Crystal record: Ni5As2 (Ibam)

The starting structure is a guess, made by putting other elements into another crystal's structure, and relaxing or resizing it with learned potentials.

Method
r2SCAN: meta-GGA DFT (our DFT code), gave the structure
HSE06: hybrid DFT (our DFT code), at the r2SCAN geometry
PBEsol: plane-wave DFT (our DFT code), relaxed for itself
SevenNet-0: machine-learned potential, relaxed for itself

Computing times, on virtual CPUs of a shared AMD EPYC server
Method | k-points | One run
r2SCAN (our DFT code) | 8×8×8 | 92 s on 2 CPUs
r2SCAN (VASP) | 8×8×8 | not given
PBEsol (our DFT code) | 8×8×8 | 2.1 min on 1 CPU
r2SCAN+rVV10 (our DFT code) | 8×8×8 | 58 s on 2 CPUs
HSE06 (our DFT code) | 8×8×8 | 85 s on 16 CPUs
HSE12s (our DFT code) | 8×8×8 | 1.8 min on 16 CPUs
SevenNet-0 | n/a | under 1 s on 1 CPU
PBEsol+DMFT (w2dynamics) | 8×8×8 | not given
One run is the wall time to compute the 14-atom cell from scratch, at fixed geometry with those k-points, plus any analysis of its bands, orbitals and charges, which differs between methods. DMFT's k-points and times are for primitive cells, which can have fewer atoms, and one run covers its bands and all the iterations of its loop.

The properties listed below are for a state with no moment on Ni. HSE06 tends to make a metal's bands too wide and its moments too large, so a GGA is often nearer to measurement. The density of states is a broadened average over interpolated bands, and can be 20% or more from the value at the Fermi level itself.

Structure
The crystal is orthorhombic (Ibam). Its primitive cell in POSCAR format:
Ni5As2
1.0
-2.9237 5.6118 2.4888
2.9237 -5.6118 2.4888
2.9237 5.6118 -2.4888
Ni As
10 4
Direct
0.75 0.75 0
0.25 0.25 0
0.9795 0.75 0.2295
0.0205 0.25 0.7705
0.5205 0.75 0.7705
0.4795 0.25 0.2295
0.9107 0.6591 0.5698
0.0893 0.3409 0.4302
0.5893 0.1591 0.7483
0.4107 0.8409 0.2517
0.1216 0.733 0.8546
0.8784 0.267 0.1454
0.3784 0.233 0.6114
0.6216 0.767 0.3886

Stability
At 0 K, PBEsol finds it unstable against strain.

Properties
Method | Formation energy (eV/atom) | Volume per atom (Å³) | Density of states within 0.4 eV of E_F (states/eV per atom) | Highest phonon at Γ (cm⁻¹)
r2SCAN | −0.209 | 11.67 | 0.63 | n/a
HSE06 | n/a | n/a | 0.38 | n/a
PBEsol | −0.272 | 11.53 | 0.67 | 329
SevenNet-0 | −0.272 | 11.95 | n/a | 274

It has no band gap in r2SCAN, and the states at the Fermi level are mainly Ni d. It has none in HSE06 or HSE12s either. Dynamical mean-field theory (PBEsol+DMFT in w2dynamics; U = 8.5 eV and J = 0.93 eV on Ni d; a static U of 2 eV on As p) describes the paramagnet at 600 K. Such results depend on U and J, and some true Mott insulators stay metals. The paramagnet is a Fermi liquid. It has a mass enhancement of 1.4 and no large unscreened d moment.